Relaxed structures: Ca(OH)2 on GaS

In the stack, the two sheets are strained by up to about 3% to share a cell.

The stack (Ca7Ga14H14O14S14), relaxed in r2SCAN+rVV10:
63
Lattice="9.4672 0 0 -4.7336 8.1989 0 0 0 25.2115" pbc="T T F"
S 4.057 0.782 7.004
S 0.675 1.953 7.003
S 6.762 3.123 7.004
S 3.382 4.295 7.004
S 0 5.466 7.001
S -3.38 6.638 7.003
S 2.705 7.808 7.003
Ga 0 0 8.082
Ga 6.086 1.169 8.079
Ga 2.703 2.344 8.08
Ga -0.68 3.517 8.078
Ga 5.412 4.686 8.08
Ga 2.029 5.851 8.079
Ga -1.348 7.03 8.079
Ga 0 -0.001 10.521
Ga 6.085 1.17 10.518
Ga 2.706 2.343 10.518
Ga -0.68 3.513 10.517
Ga 5.412 4.685 10.519
Ga 2.03 5.855 10.517
Ga -1.352 7.032 10.517
S 4.056 0.78 11.599
S 0.678 1.952 11.593
S 6.764 3.122 11.597
S 3.381 4.298 11.593
S -0.001 5.465 11.583
S -3.381 6.637 11.599
S 2.704 7.808 11.597
H 5.718 0.95 14.003
H -0.363 2.121 14.005
H 3.016 3.297 14.006
H 6.397 4.462 14.003
H 0.308 5.635 14.01
H 3.689 6.809 14.003
H -2.396 7.978 14.002
O 5.723 0.951 14.965
O -0.371 2.122 14.968
O 3.013 3.288 14.968
O 6.396 4.468 14.966
O 0.313 5.637 14.972
O 3.694 6.805 14.965
O -2.394 7.979 14.965
Ca 0.309 0.17 16.108
Ca 3.691 1.341 16.107
Ca 7.073 2.513 16.108
Ca 0.986 3.684 16.108
Ca 4.367 4.855 16.108
Ca -1.718 6.026 16.108
Ca 1.662 7.197 16.108
O 7.748 0.561 17.25
O 1.662 1.732 17.25
O 5.044 2.903 17.25
O -1.043 4.074 17.25
O 2.339 5.246 17.25
O -0.366 7.589 17.25
O 5.719 6.417 17.25
H 7.748 0.56 18.212
H 1.662 1.732 18.212
H 5.044 2.903 18.213
H -1.043 4.074 18.212
H 2.339 5.245 18.213
H 5.72 6.417 18.213
H -0.366 7.588 18.212
